Relaxed point defects in Ag2GeTeO6 (R3)

Each is one defect in a periodic cell, named by the atoms that it adds and removes. Nearby atoms may have rearranged, and its site needn't be the most stable one. Unless it was free, the lattice is the bulk crystal's, which may come from another functional.

Ge in place of one O atom (Ag12Ge7O35Te6, charge +2), loosely relaxed in r2SCAN:
60
Lattice="-2.5575 -7.3828 5.6811 -7.6724 1.4766 5.6811 -7.6724 -1.4766 -5.6811" pbc="T T T"
O -4.57 -1.477 -2.346
O -9.77 -1.43 -2.206
O -6.695 -3.124 -2.087
O -9.328 -4.112 -2.018
Ag -7.829 -1.43 -0.924
Ag -12.47 -1.349 -0.927
Ag -2.927 -1.408 -0.75
Ag -10.543 -5.529 -0.682
Ge -9.825 -8.052 -0.098
Ag -12.914 -4.156 -0.019
Ag -7.676 -4.448 0.114
O -8.712 -2.653 1.192
O -6.119 -1.752 1.205
O -11.377 -1.663 1.244
O -8.175 0.014 1.223
O -13.535 0.115 1.184
O -8.882 -6.154 1.344
O -5.676 -4.516 1.266
O -3.33 -0.132 1.302
O -3.483 -2.764 1.382
O -13.88 -2.688 1.428
O -10.83 -4.454 1.471
O -1.017 -1.618 1.514
Te -12.698 -7.35 2.119
Te -7.662 -7.332 2.347
Te -5.145 -3 2.319
Te -10.254 -2.813 2.328
Ge -7.658 -1.492 2.279
Ge -5.095 -5.93 2.428
Ge -12.861 -1.508 2.456
Ge -2.667 -1.433 2.516
Te -15.434 -2.918 2.608
Ge -10.102 -5.675 2.784
O -9.261 -1.506 3.341
O -14.21 -7.067 3.361
O -6.677 -6.111 3.441
O -6.778 -2.785 3.354
O -6.964 -0.055 3.366
O -11.665 -6.117 3.522
O -4.543 -4.455 3.472
O -11.786 -2.654 3.49
O -4.249 -1.762 3.522
O -9.133 -7.058 3.6
O -9.498 -4.168 3.582
O -14.782 -4.392 3.666
Ag -12.673 -4.402 4.831
Ag -7.478 -4.414 4.933
Ag -7.84 -0.296 5.269
Ag -12.703 -7.262 5.574
Ag -7.828 -7.262 5.706
Ag -10.135 -2.914 5.667
O -13.777 -5.658 6.939
O -6.229 -4.433 6.913
O -11.215 -4.616 7.021
O -8.633 -5.538 7.099
O -8.426 -2.901 7.248
Te -10.233 -5.906 8.038
Ge -7.608 -4.349 8.176
O -11.804 -5.749 9.15
O -9.195 -4.791 9.407

Ge in place of one O atom (Ag12Ge7O35Te6, charge +4), loosely relaxed in r2SCAN:
60
Lattice="-2.5575 -7.3828 5.6811 -7.6724 1.4766 5.6811 -7.6724 -1.4766 -5.6811" pbc="T T T"
O -6.669 -3.062 -2.391
O -9.687 -1.407 -2.309
O -9.204 -4.129 -2.207
Ag -10.253 -5.832 -0.899
Ag -7.806 -1.668 -0.882
Ag -12.7 -1.384 -0.939
Ge -2.466 -0.174 -0.567
Ag -5.534 -0.051 -0.192
Ag -7.729 -4.456 -0.12
Ag -10.193 -8.761 0.002
Ag -12.647 -4.311 -0.035
Ag -10.151 -0.016 -0.011
O -13.816 -2.692 1.135
O -11.241 -1.792 1.126
O -13.307 -0.016 1.101
O -3.164 0.12 1.128
O -5.738 -4.285 1.226
O -11.114 -7.128 1.318
O -8.593 -6.077 1.324
O -10.714 -4.519 1.272
O -8.572 -2.658 1.276
O -1.087 -1.61 1.254
O -8.208 0.038 1.333
O -3.512 -2.673 1.364
O -6.115 -1.508 1.422
Te -7.606 -7.443 2.216
Ge -12.788 -1.536 2.208
Ge -5.239 -5.689 2.276
Te -10.206 -2.965 2.261
Te -15.361 -2.873 2.271
Te -12.728 -7.236 2.356
Te -5.154 -2.826 2.4
Ge -10.113 -5.893 2.46
Ge -7.736 -1.46 2.488
Ge -2.541 -1.461 2.473
O -12.033 -0.088 3.19
O -11.828 -2.758 3.343
O -9.1 -7.215 3.438
O -9.355 -1.648 3.403
O -14.294 -7.045 3.459
O -11.681 -6.111 3.506
O -9.541 -4.386 3.452
O -4.601 -4.366 3.454
O -14.721 -4.29 3.452
O -6.728 -2.677 3.508
O -4.116 -1.63 3.493
O -6.371 -6.397 3.571
O -7.206 0.056 3.627
Ag -12.742 -4.4 4.748
Ag -7.343 -4.517 4.808
Ag -11.15 -0.997 4.932
Ag -9.975 -3.539 5.556
O -13.72 -5.504 6.849
O -8.487 -5.613 6.956
O -6.047 -4.491 6.988
O -8.326 -2.96 7.017
O -11.255 -4.711 7.402
Te -9.976 -5.945 8.027
Ge -7.582 -4.292 8.145
O -9.186 -4.663 9.201

Ge in place of one O atom (Ag12Ge7O35Te6, charge -2), loosely relaxed in r2SCAN:
60
Lattice="-2.5575 -7.3828 5.6811 -7.6724 1.4766 5.6811 -7.6724 -1.4766 -5.6811" pbc="T T T"
O -9.301 -4.199 -2.166
O -6.753 -3.147 -2.147
O -9.835 -1.513 -2.147
O -4.507 -1.477 -2.101
Ag -10.318 -5.715 -0.9
Ag -7.83 -1.442 -0.927
Ag -12.391 -1.444 -0.835
Ag -2.552 -1.404 -0.77
Ag -7.742 -4.455 -0.026
Ag -12.81 -4.312 0.025
Ag -5.227 -0.094 0.032
Ge -10.642 -7.424 0.768
O -6.164 -1.826 1.231
O -8.183 -0.058 1.216
O -5.711 -4.583 1.265
O -10.853 -4.38 1.341
O -3.534 -2.807 1.336
O -8.693 -2.669 1.251
O -13.828 -2.563 1.299
O -11.323 -1.539 1.319
O -1.106 -1.644 1.395
O -3.403 -0.172 1.368
O -13.511 0.137 1.497
O -8.377 -5.841 1.646
Te -12.818 -7.405 2.241
Te -5.173 -3.063 2.314
Te -10.291 -2.869 2.346
Ge -5.041 -5.994 2.423
Te -15.398 -2.912 2.39
Ge -7.673 -1.512 2.366
Te -7.6 -7.303 2.543
Ge -2.688 -1.502 2.478
Ge -12.852 -1.384 2.488
Ge -10.195 -5.863 2.599
O -14.399 -7.139 3.345
O -6.916 -0.044 3.325
O -4.487 -4.495 3.409
O -14.755 -4.396 3.447
O -6.771 -2.827 3.405
O -9.255 -1.601 3.423
O -11.855 -6.138 3.536
O -11.874 -2.662 3.471
O -4.251 -1.821 3.497
O -6.481 -6.195 3.64
O -9.719 -4.312 3.568
O -9.107 -7.023 3.75
Ag -7.659 -4.469 4.822
Ag -12.809 -4.366 4.823
Ag -7.418 0.738 5.396
Ag -12.697 -7.211 5.597
Ag -10.233 -2.932 5.611
O -8.621 -5.592 6.849
O -11.23 -4.683 6.912
O -6.206 -4.539 6.892
O -8.324 -2.892 6.974
O -13.712 -5.761 7.088
Te -10.161 -5.921 7.936
Ge -7.682 -4.369 8.034
O -9.244 -4.632 9.037
O -11.719 -5.807 9.056

Ge in place of one Ag atom (Ag11Ge7O36Te6, charge +1), loosely relaxed in r2SCAN:
60
Lattice="-2.5575 -7.3828 5.6811 -7.6724 1.4766 5.6811 -7.6724 -1.4766 -5.6811" pbc="T T T"
O -6.775 -3.031 -2.275
O -9.457 -1.483 -2.27
O -9.235 -4.197 -2.21
O -4.53 -1.486 -2.212
Ge -7.678 -1.483 -1.255
Ag -10.239 -5.894 -0.852
Ag -12.822 -1.508 -0.857
Ag -7.68 -4.478 0.003
Ag -5.092 -0.003 0.011
O -11.201 -7.119 1.271
O -10.83 -4.47 1.286
O -5.718 -4.468 1.327
O -13.742 -2.712 1.34
O -8.62 -2.733 1.299
O -3.517 -2.726 1.299
O -11.23 -1.693 1.276
O -6.116 -1.675 1.303
O -1.028 -1.717 1.262
O -13.345 -0.039 1.26
O -8.276 -0.019 1.311
O -3.142 -0.036 1.343
O -8.697 -6.132 1.352
Te -12.787 -7.36 2.328
Te -7.653 -7.408 2.332
Te -15.369 -2.972 2.323
Te -10.223 -2.964 2.334
Ge -10.255 -5.897 2.414
Te -5.127 -2.944 2.354
Ge -12.757 -1.472 2.399
Ge -7.674 -1.474 2.415
Ge -2.559 -1.507 2.407
Ge -5.118 -5.892 2.477
O -9.341 -7.321 3.421
O -11.822 -2.738 3.443
O -14.323 -7.183 3.493
O -6.744 -6.154 3.49
O -11.802 -6.15 3.476
O -9.645 -4.453 3.465
O -14.74 -4.391 3.486
O -4.541 -4.407 3.501
O -6.69 -2.718 3.476
O -9.26 -1.716 3.456
O -4.113 -1.687 3.461
O -7.089 -0.001 3.476
Ag -10.219 -0.04 4.824
Ag -12.75 -4.413 4.869
Ag -7.683 -4.401 4.853
Ag -10.236 -2.975 5.638
Ag -5.136 -2.935 5.633
Ag -12.76 -7.343 5.682
O -8.62 -5.667 7.015
O -13.73 -5.645 6.996
O -11.242 -4.619 7.021
O -6.14 -4.62 7.002
O -8.274 -3.013 6.997
Te -10.236 -5.905 8.049
Ge -7.676 -4.441 8.156
O -11.812 -5.678 9.179
O -9.243 -4.662 9.188
Ag -10.231 -5.904 11.326

Ge in place of one Te atom (Ag12Ge7O36Te5, charge -2), loosely relaxed in r2SCAN:
60
Lattice="-2.5575 -7.3828 5.6811 -7.6724 1.4766 5.6811 -7.6724 -1.4766 -5.6811" pbc="T T T"
O -9.221 -4.239 -2.233
O -6.722 -3.193 -2.23
O -9.637 -1.472 -2.2
O -4.514 -1.477 -2.214
Ag -10.187 -5.845 -0.874
Ag -7.641 -1.572 -0.894
Ag -12.818 -1.515 -0.813
Ag -7.682 -4.44 -0.186
Ag -10.253 -0.014 -0.052
O -11.176 -7.15 1.308
O -8.673 -6.1 1.321
O -10.834 -4.468 1.304
O -5.735 -4.464 1.313
O -13.753 -2.685 1.293
O -8.633 -2.723 1.296
O -3.533 -2.727 1.278
O -11.244 -1.674 1.321
O -6.132 -1.68 1.284
O -1.023 -1.725 1.283
O -3.148 -0.057 1.313
O -13.37 -0.013 1.293
O -8.27 -0.025 1.28
Te -12.799 -7.404 2.35
Ge -15.34 -2.958 2.317
Te -10.245 -2.951 2.348
Te -5.111 -2.947 2.338
Te -7.671 -7.392 2.356
Ge -10.232 -5.911 2.436
Ge -5.119 -5.9 2.436
Ge -12.871 -1.522 2.447
Ge -7.678 -1.475 2.407
Ge -2.471 -1.538 2.437
O -6.694 -2.731 3.446
O -9.249 -1.693 3.449
O -4.132 -1.701 3.443
O -7.076 -0.003 3.443
O -14.372 -7.169 3.465
O -9.244 -7.161 3.481
O -11.811 -6.14 3.469
O -6.701 -6.126 3.478
O -14.745 -4.399 3.459
O -9.626 -4.425 3.461
O -4.528 -4.423 3.471
O -11.788 -2.736 3.489
Ag -12.868 -4.422 4.797
Ag -7.678 -4.372 4.892
Ag -10.195 -0.023 4.879
Ag -7.647 -7.366 5.649
Ag -10.123 -2.918 5.698
Ag -5.193 -2.889 5.699
Ag -7.692 1.385 5.702
O -13.736 -5.663 6.993
O -8.617 -5.667 6.995
O -6.112 -4.663 6.976
O -11.246 -4.629 6.976
O -8.222 -2.994 6.974
Te -10.22 -5.898 8.02
Ge -7.665 -4.34 8.135
O -11.811 -5.698 9.13
O -9.269 -4.664 9.161

Ge in place of one Te atom (Ag12Ge7O36Te5, charge -1, atomic moments summing to 1 μB), relaxed in r2SCAN:
60
Lattice="-2.5575 -7.3828 5.6811 -7.6724 1.4766 5.6811 -7.6724 -1.4766 -5.6811" pbc="T T T"
O -9.222 -4.234 -2.236
O -6.72 -3.193 -2.237
O -9.627 -1.467 -2.203
O -4.513 -1.476 -2.22
Ag -10.183 -5.816 -0.903
Ag -7.611 -1.575 -0.91
Ag -12.803 -1.511 -0.82
Ag -7.672 -4.439 -0.164
Ag -10.241 -0.015 -0.047
O -11.181 -7.15 1.283
O -8.673 -6.103 1.296
O -10.832 -4.468 1.284
O -5.734 -4.46 1.308
O -13.749 -2.693 1.315
O -8.624 -2.725 1.29
O -3.525 -2.725 1.291
O -11.243 -1.678 1.316
O -6.132 -1.677 1.287
O -1.02 -1.723 1.31
O -3.148 -0.056 1.307
O -13.368 -0.025 1.283
O -8.265 -0.026 1.287
Te -12.798 -7.401 2.341
Te -7.667 -7.393 2.34
Ge -15.338 -2.967 2.327
Te -10.239 -2.955 2.34
Te -5.115 -2.945 2.341
Ge -10.23 -5.914 2.416
Ge -5.12 -5.897 2.438
Ge -7.679 -1.474 2.415
Ge -2.493 -1.52 2.446
Ge -12.846 -1.514 2.452
O -9.625 -4.432 3.447
O -14.367 -7.174 3.467
O -9.249 -7.174 3.452
O -11.807 -6.139 3.451
O -6.708 -6.126 3.467
O -14.748 -4.401 3.466
O -4.531 -4.418 3.478
O -11.786 -2.743 3.488
O -6.691 -2.726 3.457
O -9.252 -1.699 3.452
O -4.137 -1.696 3.454
O -7.087 0 3.462
Ag -12.871 -4.44 4.781
Ag -7.696 -4.384 4.881
Ag -10.204 -0.019 4.867
Ag -7.65 -7.351 5.649
Ag -10.111 -2.913 5.715
Ag -5.224 -2.873 5.718
Ag -7.71 1.353 5.729
O -13.732 -5.659 6.982
O -8.62 -5.664 7.008
O -6.119 -4.654 6.979
O -11.243 -4.621 6.983
O -8.231 -2.995 6.995
Te -10.227 -5.897 8.029
Ge -7.67 -4.36 8.147
O -11.816 -5.696 9.139
O -9.272 -4.666 9.182

One Ag vacancy (Ag27Ge14O84Te14, charge -1), relaxed in r2SCAN:
139
Lattice="10.2299 8.8594 0 -2.5575 13.289 0 2.5575 7.3828 11.3623" pbc="T T T"
O 1.551 2.761 1.311
O 1.607 6.154 1.31
O 4.1 7.177 1.31
O 1.967 8.824 1.31
O 7.065 8.823 1.311
O -0.943 10.567 1.315
O 4.169 10.575 1.307
O 9.289 10.596 1.298
O 1.553 11.603 1.307
O 6.659 11.608 1.298
O -0.585 13.239 1.301
O 4.52 13.254 1.304
O 9.637 13.266 1.307
O 1.608 15.008 1.299
O 6.724 15.009 1.304
O 4.101 16.04 1.304
O 9.219 16.045 1.308
O 1.956 17.682 1.307
O 7.078 17.684 1.301
O 4.155 19.433 1.309
O 6.641 20.466 1.301
Te 7.697 10.335 2.325
Te -0.013 14.748 2.329
Te 5.115 14.768 2.342
Te 7.662 19.218 2.331
Te -0.002 5.911 2.35
Te 5.113 5.903 2.351
Ge 2.558 7.384 2.448
Te 2.561 10.339 2.35
Ge -0.005 11.822 2.439
Ge 5.125 11.81 2.442
Ge 10.226 11.806 2.437
Ge 2.548 16.237 2.443
Ge 7.672 16.254 2.443
Ge 5.125 20.673 2.44
O 0.593 4.439 3.47
O 3.541 6.123 3.475
O 0.974 7.164 3.475
O 6.09 7.154 3.471
O 3.159 8.867 3.474
O 8.272 8.87 3.469
O 0.99 10.559 3.472
O 6.116 10.555 3.456
O 3.541 11.588 3.473
O 8.645 11.591 3.478
O 0.599 13.299 3.48
O 5.719 13.3 3.467
O -1.571 14.983 3.47
O 3.543 14.978 3.468
O 8.656 14.993 3.474
O 0.967 16.007 3.459
O 6.084 16.023 3.469
O 3.148 17.72 3.474
O 8.263 17.739 3.46
O 6.101 19.412 3.483
O 8.645 20.449 3.472
Ag 2.553 4.419 4.841
Ag -0.007 8.869 4.841
Ag 5.127 8.864 4.839
Ag 2.555 13.282 4.85
Ag 7.681 13.29 4.849
Ag 7.672 22.15 4.835
Ag 5.109 17.724 4.85
Ag 7.674 10.346 5.63
Ag 0.009 14.769 5.632
Ag 5.118 14.769 5.644
Ag 7.672 19.194 5.632
Ag 2.558 10.323 5.652
Ag 10.247 14.776 5.652
Ag 2.547 19.208 5.652
O 1.967 5.879 6.99
O 4.161 7.626 6.988
O 1.551 8.652 6.989
O 4.535 10.31 6.971
O 1.612 12.057 6.986
O 6.728 12.065 6.993
O 4.106 13.089 6.993
O 9.219 13.089 6.986
O 1.971 14.726 6.994
O 7.079 14.733 6.993
O 4.168 16.485 6.994
O 9.271 16.493 6.973
O 1.547 17.503 6.973
O 6.654 17.515 6.994
O 4.522 19.16 6.986
O 9.639 19.166 6.978
O 6.725 20.917 6.984
O 4.108 21.944 6.975
O 9.22 21.947 6.984
O 7.08 23.593 6.985
O 9.279 25.345 6.978
Te 5.119 11.815 8.031
Te 2.558 16.245 8.031
Te 7.676 16.247 8.031
Te 5.117 20.675 8.024
Te 10.234 20.675 8.025
Te 7.675 25.106 8.025
Te 2.561 7.386 8.063
Ge 5.113 8.862 8.113
Ge 2.562 13.285 8.135
Ge 7.681 13.297 8.134
Ge 0.004 17.727 8.116
Ge 5.11 17.725 8.135
Ge 10.236 17.718 8.116
Ge 7.676 22.152 8.121
O 3.545 8.656 9.135
O 5.727 10.345 9.14
O 0.982 16.454 9.143
O 11.2 16.463 9.138
O 8.645 17.507 9.143
O 0.612 19.189 9.137
O 10.83 19.207 9.144
O 3.548 20.893 9.142
O 8.659 20.891 9.147
O 6.091 21.93 9.146
O 8.276 23.635 9.147
O 8.648 26.357 9.144
O 3.543 12.013 9.154
O 8.662 12.028 9.153
O 0.972 13.069 9.153
O 6.093 13.07 9.156
O 3.159 14.774 9.157
O 8.291 14.782 9.154
O 6.102 16.463 9.158
O 3.519 17.51 9.154
O 5.719 19.209 9.153
Ag 5.116 14.767 10.54
Ag 7.678 19.195 10.535
Ag 5.113 23.624 10.535
Ag 10.232 23.631 10.536
Ag 2.537 10.2 10.576
Ag 10.347 14.818 10.575
Ag 2.463 19.284 10.573
Ag 5.096 11.808 11.321
Ag 7.688 16.234 11.322
Ag 2.56 16.269 11.322
Ag 5.1 20.665 11.323
Ag 10.25 20.666 11.323
Ag 7.674 25.126 11.323
